Relaxed structures from a DFT study of an adatom of C on free-standing monolayer 2H-WS2

They can include metastable forms and reference structures, such as a clean host or a free molecule. Learned potentials proposed many of the starting structures, and made any amorphous part.

A slab (CS72W36, charge -1, net moment 1 μB), relaxed in HSE06:
109
Lattice="18.9535 0 0 -9.4768 16.4142 0 0 0 19" pbc="T T F"
S 3.172 1.84 7.646
S -0.02 1.831 7.741
S 6.335 1.835 7.66
S 9.483 1.834 7.683
S 12.64 1.833 7.717
S 1.577 4.592 7.696
S 4.742 4.592 7.697
S 7.903 4.589 7.704
S 11.06 4.582 7.723
S -0.008 7.273 7.75
S 3.162 7.308 7.736
S 6.325 7.329 7.741
S -4.746 10.014 7.747
S -1.58 10.003 7.734
S 1.584 10.016 7.738
S -6.333 12.745 7.74
S -3.152 12.734 7.699
S 0.006 12.739 7.705
S 3.173 12.754 7.746
S -7.85 15.453 7.691
S -4.697 15.475 7.654
S -1.563 15.485 7.669
S 1.575 15.485 7.691
S 4.728 15.48 7.741
S 15.79 1.809 7.783
S -1.587 4.502 7.79
S 14.221 4.566 7.752
S -3.158 7.27 7.76
S 9.475 7.328 7.751
S 12.63 7.308 7.755
S 4.752 10.047 7.764
S 7.902 10.069 7.793
S 11.033 10.056 7.779
S 6.348 12.798 7.823
S 9.425 12.81 7.836
S 7.912 15.527 7.924
W 6.34 0 9.215
W 9.47 -0.001 9.235
W 4.754 2.742 9.217
W 7.898 2.742 9.237
W 1.593 2.767 9.201
W -1.576 13.669 9.246
W -6.258 16.408 9.199
W 0.151 0.036 9.304
W 11.044 2.742 9.261
W 14.193 2.742 9.305
W 0.007 5.446 9.304
W 3.158 5.471 9.275
W 6.32 5.482 9.269
W 9.474 5.482 9.282
W 12.63 5.476 9.301
W 15.792 5.454 9.327
W -4.735 8.2 9.313
W -1.579 8.191 9.307
W 1.576 8.196 9.299
W 4.736 8.21 9.306
W 7.896 8.222 9.321
W 11.053 8.219 9.32
W -6.31 10.94 9.314
W -3.154 10.932 9.285
W -0.002 10.93 9.284
W 3.149 10.935 9.307
W -7.873 13.688 9.324
W -4.715 13.671 9.25
W 1.565 13.671 9.269
W 4.715 13.679 9.333
W 3.121 16.41 9.265
W 15.695 0.004 9.358
W 17.364 2.662 9.367
W 6.308 10.951 9.351
W 9.474 10.969 9.363
W 7.856 13.706 9.454
S 3.169 1.828 10.759
S 6.318 1.82 10.779
S 9.458 1.82 10.8
S 12.592 1.821 10.832
S 1.583 4.51 10.837
S 4.745 4.539 10.809
S 7.891 4.549 10.819
S 11.04 4.552 10.838
S -3.145 12.774 10.819
S -0.015 12.767 10.824
S -7.748 15.525 10.817
S -4.701 15.514 10.779
S -1.582 15.505 10.79
S 1.539 15.503 10.815
S 15.722 1.824 10.904
S -1.564 4.524 10.879
S 14.194 4.558 10.871
S -3.154 7.286 10.875
S 0.003 7.274 10.86
S 3.155 7.276 10.853
S 6.312 7.283 10.857
S 9.473 7.289 10.865
S 12.633 7.293 10.868
S -4.722 10.03 10.863
S -1.577 10.028 10.85
S 1.564 10.021 10.856
S 4.713 10.018 10.879
S 7.893 10.03 10.904
S 11.071 10.037 10.89
S 6.252 12.74 10.941
S -6.271 12.777 10.851
S 3.115 12.762 10.86
S 9.508 12.802 10.933
S 4.618 15.51 10.878
S -0.174 1.522 11.134
S 7.448 15.417 11.266
C 8.928 16.236 11.354

A slab (CS72W36, charge +2), relaxed in rev-vdW-DF2:
109
Lattice="19.0394 0 0 -9.5197 16.4886 0 0 0 19" pbc="T T F"
S 0.002 1.862 7.723
S -7.908 15.557 7.726
S 7.908 15.557 7.724
S 3.182 1.837 7.77
S 6.352 1.831 7.78
S 9.519 1.83 7.78
S 12.687 1.832 7.777
S 15.858 1.837 7.767
S -1.592 4.564 7.787
S 1.593 4.564 7.789
S 4.763 4.584 7.779
S 7.934 4.58 7.776
S 11.105 4.581 7.775
S 14.277 4.585 7.777
S -3.173 7.325 7.788
S 0 7.316 7.794
S 3.173 7.325 7.789
S 6.345 7.329 7.781
S 9.519 7.327 7.776
S 12.694 7.33 7.78
S -4.763 10.079 7.79
S -1.589 10.076 7.794
S 1.588 10.076 7.793
S 4.763 10.079 7.79
S 7.93 10.072 7.78
S 11.109 10.072 7.78
S -6.364 12.828 7.793
S -3.185 12.831 7.797
S -0.001 12.827 7.794
S 3.184 12.831 7.795
S 6.364 12.828 7.79
S 9.52 12.814 7.771
S -4.772 15.586 7.793
S -1.591 15.574 7.79
S 1.589 15.574 7.789
S 4.771 15.586 7.789
W -0.001 0.001 9.186
W 3.147 0.031 9.357
W 6.342 0.008 9.366
W 9.52 0.004 9.363
W 12.697 0.008 9.363
W 15.891 0.031 9.353
W 1.6 2.712 9.354
W 17.439 2.712 9.352
W 4.769 2.753 9.357
W 7.936 2.751 9.356
W 11.104 2.751 9.354
W 14.27 2.754 9.353
W 0 5.474 9.363
W 3.178 5.489 9.364
W 6.351 5.497 9.356
W 9.52 5.496 9.353
W 12.689 5.497 9.354
W 15.862 5.489 9.362
W -1.588 8.238 9.366
W 1.588 8.238 9.366
W 4.763 8.243 9.363
W 7.935 8.24 9.356
W 11.104 8.24 9.356
W 14.276 8.242 9.363
W -3.18 10.994 9.368
W 0 10.993 9.368
W 3.179 10.994 9.367
W 6.355 10.992 9.365
W 9.519 10.981 9.358
W 12.684 10.992 9.366
W -1.592 13.745 9.369
W 1.591 13.745 9.367
W 7.972 13.747 9.355
W 11.066 13.747 9.357
W -4.78 13.752 9.369
W 4.78 13.752 9.365
S 3.198 1.848 10.944
S 6.354 1.84 10.938
S 9.52 1.837 10.935
S 12.687 1.84 10.935
S 15.841 1.848 10.941
S -1.59 4.555 10.932
S 1.589 4.556 10.933
S 4.77 4.583 10.937
S 7.937 4.582 10.933
S 11.104 4.582 10.932
S 14.27 4.582 10.935
S -3.176 7.322 10.939
S 0 7.313 10.938
S 3.176 7.323 10.94
S 6.351 7.325 10.936
S 9.52 7.324 10.933
S 12.689 7.325 10.935
S -4.766 10.076 10.942
S -1.589 10.074 10.942
S 1.589 10.075 10.942
S 4.766 10.077 10.941
S 7.936 10.066 10.938
S 11.103 10.066 10.938
S -6.37 12.834 10.937
S -3.185 12.831 10.942
S 0.001 12.828 10.942
S 3.186 12.832 10.939
S 6.369 12.835 10.935
S 9.518 12.795 10.945
S -4.781 15.588 10.937
S -1.59 15.578 10.942
S 1.59 15.578 10.94
S 4.78 15.588 10.933
S -0.002 1.826 11.055
S -7.941 15.577 11.055
S 7.94 15.578 11.054
C -0.001 0.002 11.277

A slab (CS72W36, charge +1, net moment 1 μB), relaxed in rev-vdW-DF2:
109
Lattice="19.0394 0 0 -9.5197 16.4886 0 0 0 19" pbc="T T F"
S 3.17 7.33 7.649
S 6.35 7.311 7.632
S 9.531 7.306 7.634
S -4.753 10.068 7.644
S 1.574 10.077 7.643
S 4.746 10.069 7.618
S 7.934 10.058 7.611
S 11.118 10.058 7.624
S -6.335 12.822 7.648
S 3.157 12.832 7.644
S 6.317 12.806 7.622
S 9.528 12.812 7.625
S 6.336 1.834 7.697
S 9.526 1.832 7.683
S 12.723 1.837 7.713
S 14.301 4.55 7.714
S 1.586 4.584 7.748
S 4.763 4.564 7.682
S 7.94 4.566 7.662
S 11.123 4.563 7.672
S -3.165 7.308 7.677
S -0.007 7.315 7.686
S 12.706 7.304 7.653
S -1.592 10.076 7.654
S -3.18 12.837 7.661
S -0.011 12.836 7.657
S -7.912 15.579 7.681
S -4.782 15.599 7.706
S -1.599 15.586 7.681
S 1.582 15.586 7.678
S 4.744 15.587 7.691
S 7.871 15.556 7.678
S 3.141 1.858 7.762
S 15.936 1.85 7.818
S -1.563 4.527 7.79
S 0.029 1.861 7.883
W 6.36 5.499 9.234
W 9.527 5.492 9.231
W 7.94 8.235 9.198
W 11.11 8.234 9.211
W 14.277 8.245 9.231
W -1.59 8.258 9.247
W 1.59 8.26 9.234
W 4.77 8.252 9.205
W -3.179 10.996 9.227
W -0.005 10.999 9.226
W 3.17 10.991 9.209
W 6.34 10.97 9.189
W 9.521 10.971 9.191
W 12.693 10.981 9.212
W -4.766 13.738 9.245
W -1.594 13.744 9.243
W 1.578 13.74 9.236
W 4.746 13.723 9.227
W 7.908 13.68 9.204
W 11.109 13.713 9.224
W 3.16 0.004 9.307
W 6.343 0.004 9.272
W 9.514 0.001 9.258
W 7.939 2.75 9.256
W 11.11 2.746 9.265
W 14.284 2.744 9.325
W 4.772 2.757 9.291
W -3.184 5.513 9.293
W 0.007 5.536 9.315
W 3.208 5.535 9.258
W 12.696 5.491 9.256
W 6.318 16.449 9.305
W 9.484 16.364 9.277
W 3.162 16.484 9.273
W 1.634 2.838 9.407
W -1.559 2.77 9.473
C -0.419 1.128 10.766
S 6.369 1.836 10.849
S 9.519 1.832 10.836
S 4.796 4.613 10.839
S 7.945 4.593 10.817
S 11.099 4.588 10.827
S 6.36 7.345 10.788
S 9.52 7.334 10.789
S 12.684 7.34 10.807
S -3.187 7.373 10.833
S 0.005 7.396 10.844
S 3.203 7.384 10.808
S -4.769 10.08 10.799
S -1.592 10.097 10.809
S 1.591 10.094 10.799
S 4.764 10.077 10.778
S 7.933 10.064 10.767
S 11.099 10.066 10.78
S -6.352 12.796 10.804
S -3.178 12.818 10.814
S -0.005 12.821 10.811
S 3.165 12.806 10.8
S 6.33 12.771 10.784
S 9.512 12.778 10.779
S 7.851 15.414 10.845
S -7.934 15.502 10.843
S 4.721 15.524 10.847
S -4.755 15.553 10.848
S -1.588 15.564 10.834
S 1.57 15.556 10.833
S 3.225 1.832 10.907
S 12.67 1.821 10.863
S 15.825 1.792 10.938
S 14.26 4.603 10.869
S -1.633 4.712 10.923
S 1.667 4.755 10.896
S 0.187 2.502 11.389

A slab (CS72W36, net moment 2 μB), relaxed in rev-vdW-DF2:
109
Lattice="19.0394 0 0 -9.5197 16.4886 0 0 0 19" pbc="T T F"
S 0.003 1.84 7.073
S 3.174 1.832 7.08
S 6.347 1.832 7.08
S 9.519 1.832 7.08
S 12.693 1.832 7.08
S 15.864 1.84 7.073
S -1.586 4.58 7.083
S 1.587 4.583 7.08
S 4.76 4.581 7.08
S 7.933 4.58 7.08
S 11.106 4.581 7.08
S 14.279 4.583 7.08
S -3.173 7.329 7.082
S 0 7.329 7.082
S 3.173 7.329 7.081
S 6.346 7.328 7.08
S 9.52 7.328 7.08
S 12.694 7.329 7.081
S -4.759 10.076 7.082
S -1.587 10.076 7.083
S 1.586 10.076 7.082
S 4.758 10.075 7.08
S 7.933 10.076 7.08
S 11.108 10.075 7.08
S -6.347 12.825 7.083
S -3.173 12.824 7.082
S 0 12.824 7.082
S 3.174 12.825 7.083
S 6.341 12.819 7.073
S 9.526 12.819 7.073
S -7.925 15.571 7.073
S -4.757 15.572 7.08
S -1.587 15.572 7.081
S 1.584 15.572 7.08
S 4.752 15.571 7.073
S 7.933 15.573 7.102
W 0.025 0.014 8.648
W 15.841 0.015 8.648
W 7.933 13.712 8.648
W 6.347 0.001 8.656
W 9.519 0.001 8.656
W 4.761 2.749 8.655
W 7.933 2.748 8.655
W 11.106 2.749 8.655
W 17.453 2.744 8.656
W 1.586 2.751 8.655
W 14.28 2.751 8.655
W -3.174 5.497 8.657
W 0.001 5.497 8.657
W 3.174 5.496 8.656
W 6.347 5.496 8.655
W 9.52 5.496 8.655
W 12.692 5.496 8.656
W -4.76 8.244 8.657
W -1.587 8.244 8.658
W 1.587 8.244 8.657
W 4.76 8.244 8.656
W 7.933 8.243 8.655
W 11.106 8.244 8.656
W -6.346 10.991 8.657
W -3.173 10.993 8.658
W 0 10.993 8.658
W 3.173 10.991 8.657
W 6.344 10.992 8.655
W 9.523 10.991 8.655
W -4.759 13.741 8.657
W -1.587 13.74 8.657
W 1.586 13.741 8.657
W 4.764 13.743 8.656
W 11.103 13.743 8.655
W -6.344 16.487 8.655
W 3.171 16.487 8.655
S 0.003 1.836 10.234
S 3.174 1.833 10.23
S 6.347 1.833 10.231
S 9.52 1.833 10.231
S 12.692 1.833 10.23
S 15.863 1.836 10.235
S -1.587 4.578 10.231
S 1.588 4.581 10.232
S 4.761 4.58 10.231
S 7.933 4.58 10.231
S 11.106 4.58 10.231
S 14.278 4.581 10.232
S -3.173 7.328 10.233
S 0 7.328 10.233
S 3.174 7.328 10.232
S 6.347 7.328 10.231
S 9.519 7.328 10.231
S 12.693 7.328 10.232
S -4.76 10.076 10.233
S -1.587 10.076 10.233
S 1.587 10.076 10.233
S 4.76 10.075 10.232
S 7.933 10.075 10.23
S 11.107 10.075 10.232
S -6.348 12.826 10.231
S -3.173 12.825 10.233
S 0 12.825 10.233
S 3.175 12.826 10.231
S 6.345 12.82 10.234
S 9.522 12.82 10.234
S -7.928 15.573 10.234
S -4.758 15.573 10.232
S -1.586 15.573 10.232
S 1.585 15.573 10.232
S 4.755 15.573 10.234
S 7.933 15.573 10.214
C 7.934 15.572 11.927

A slab (CS72W36, charge -1, net moment 1 μB), relaxed in rev-vdW-DF2:
109
Lattice="19.0394 0 0 -9.5197 16.4886 0 0 0 19" pbc="T T F"
S 3.172 1.833 7.087
S 6.347 1.831 7.092
S 9.522 1.829 7.095
S 12.7 1.827 7.098
S 15.867 1.837 7.083
S 0.002 1.852 7.063
S -1.588 4.579 7.097
S 1.586 4.585 7.092
S 4.759 4.582 7.092
S 7.934 4.58 7.094
S 11.109 4.579 7.095
S 14.282 4.582 7.094
S -3.173 7.33 7.098
S -0.002 7.33 7.097
S 3.172 7.329 7.097
S 6.345 7.329 7.094
S 9.521 7.328 7.094
S 12.695 7.328 7.097
S -4.758 10.076 7.097
S -1.587 10.076 7.1
S 1.584 10.077 7.098
S 4.756 10.075 7.094
S 7.931 10.079 7.091
S 11.11 10.075 7.091
S -6.351 12.826 7.096
S -3.173 12.822 7.097
S -0.001 12.823 7.099
S 3.172 12.825 7.098
S 6.33 12.813 7.067
S 9.526 12.817 7.074
S -7.921 15.569 7.069
S -4.756 15.569 7.089
S -1.586 15.57 7.097
S 1.586 15.569 7.095
S 4.754 15.567 7.083
S 7.927 15.574 7.105
W 0.019 0.032 8.627
W 7.909 13.71 8.636
W 6.345 -0.001 8.668
W 15.848 0.004 8.666
W -1.577 2.736 8.662
W 1.579 2.748 8.661
W 4.759 2.748 8.665
W 7.934 2.747 8.668
W 11.109 2.746 8.669
W 14.29 2.751 8.667
W -3.174 5.498 8.672
W 0 5.497 8.67
W 3.172 5.495 8.669
W 6.346 5.496 8.668
W 9.521 5.496 8.669
W 12.696 5.495 8.671
W -4.759 8.246 8.674
W -1.587 8.244 8.674
W 1.585 8.245 8.673
W 4.76 8.245 8.67
W 7.932 8.245 8.667
W 11.107 8.246 8.669
W -6.347 10.992 8.669
W -3.174 10.993 8.674
W -0.001 10.992 8.675
W 3.172 10.991 8.672
W 6.341 11 8.665
W 9.523 10.995 8.66
W -4.76 13.74 8.668
W -1.588 13.738 8.673
W 1.584 13.74 8.673
W 4.772 13.738 8.665
W 11.092 13.751 8.658
W -6.347 16.485 8.657
W 0.001 16.486 8.671
W 3.176 16.477 8.668
S -0.001 1.818 10.245
S 3.169 1.828 10.234
S 6.344 1.832 10.241
S 9.521 1.831 10.244
S 12.7 1.828 10.24
S 15.871 1.828 10.248
S -1.584 4.569 10.24
S 1.584 4.575 10.243
S 4.759 4.578 10.242
S 7.933 4.58 10.243
S 11.108 4.578 10.244
S 14.282 4.579 10.248
S -0.001 7.326 10.248
S 3.174 7.327 10.245
S 6.347 7.329 10.243
S 9.518 7.33 10.243
S 12.692 7.329 10.246
S -4.762 10.078 10.249
S -1.588 10.076 10.249
S 1.587 10.077 10.249
S 4.762 10.079 10.245
S 7.934 10.082 10.237
S 11.103 10.081 10.243
S -6.36 12.833 10.236
S -3.177 12.825 10.249
S 3.181 12.827 10.243
S 9.502 12.829 10.234
S -7.948 15.588 10.232
S -4.766 15.573 10.241
S -1.589 15.573 10.245
S 1.588 15.571 10.248
S -3.173 7.328 10.25
S -0.001 12.824 10.25
S 6.352 12.832 10.251
S 4.764 15.568 10.252
S 7.924 15.575 10.305
C 7.817 15.627 11.937

A slab (CS72W36, charge -2), relaxed in rev-vdW-DF2:
109
Lattice="19.0394 0 0 -9.5197 16.4886 0 0 0 19" pbc="T T F"
S 6.361 1.845 7.604
S 9.529 1.843 7.633
S 3.171 1.853 7.594
S 1.6 4.633 7.616
S 4.768 4.617 7.635
S -3.169 12.798 7.643
S 0.005 12.805 7.649
S -4.73 15.552 7.604
S -1.574 15.56 7.618
S 1.582 15.559 7.642
S -0.02 1.819 7.686
S 12.705 1.836 7.67
S 15.871 1.806 7.737
S -1.58 4.51 7.735
S 7.945 4.609 7.651
S 11.118 4.598 7.673
S 14.3 4.575 7.704
S -3.164 7.297 7.703
S -0.005 7.323 7.674
S 3.182 7.35 7.672
S 12.695 7.336 7.705
S 6.358 7.363 7.683
S 9.523 7.359 7.698
S -4.766 10.061 7.692
S -1.588 10.058 7.674
S 1.591 10.072 7.674
S 4.774 10.096 7.706
S 7.939 10.116 7.739
S 11.087 10.102 7.725
S -6.366 12.81 7.689
S 3.191 12.82 7.698
S -7.909 15.535 7.652
S 4.749 15.554 7.689
S 6.375 12.854 7.766
S 9.469 12.869 7.781
S 7.945 15.597 7.889
W 1.569 2.82 9.135
W 3.22 0.001 9.164
W 6.362 0.004 9.178
W 9.511 0 9.202
W 4.77 2.76 9.172
W 7.931 2.754 9.201
W 11.098 2.751 9.23
W 0.04 5.49 9.242
W 3.173 5.506 9.225
W 6.351 5.51 9.228
W 9.523 5.505 9.247
W -3.167 10.987 9.246
W -0.002 10.986 9.242
W -4.736 13.739 9.215
W -1.586 13.734 9.21
W 1.569 13.736 9.234
W 3.137 16.481 9.234
W 0.131 0.04 9.306
W 17.469 2.639 9.346
W 14.269 2.745 9.276
W -3.16 5.473 9.288
W 12.699 5.493 9.267
W -4.746 8.236 9.274
W -1.58 8.236 9.262
W 1.583 8.244 9.251
W 4.759 8.25 9.264
W 7.934 8.259 9.282
W 11.108 8.256 9.283
W -6.336 10.991 9.277
W 3.161 10.985 9.267
W 6.333 11.001 9.312
W 9.519 11.02 9.326
W 4.745 13.748 9.302
W -7.917 13.755 9.294
W 6.241 16.484 9.334
W 7.887 13.76 9.42
S 3.147 1.863 10.718
S 6.336 1.832 10.76
S 9.499 1.829 10.784
S 12.654 1.826 10.821
S -1.541 4.54 10.85
S 1.586 4.538 10.814
S 4.763 4.565 10.779
S 7.928 4.571 10.798
S 11.098 4.571 10.821
S -3.155 7.316 10.849
S 0.01 7.313 10.829
S 3.166 7.315 10.826
S 6.341 7.317 10.834
S 9.52 7.321 10.844
S 12.7 7.324 10.846
S -4.739 10.076 10.841
S -1.582 10.078 10.826
S 1.569 10.068 10.832
S -6.299 12.837 10.834
S -3.161 12.834 10.803
S -0.018 12.826 10.805
S 3.131 12.82 10.838
S -7.788 15.589 10.813
S -4.731 15.593 10.761
S -1.595 15.578 10.772
S 1.543 15.572 10.8
S 15.803 1.822 10.906
S 14.278 4.575 10.853
S 4.733 10.063 10.857
S 7.928 10.075 10.881
S 11.125 10.083 10.87
S 6.28 12.79 10.93
S 9.548 12.858 10.919
S 4.637 15.577 10.875
S -0.185 1.512 11.161
S 7.479 15.465 11.28
C 8.928 16.313 11.406
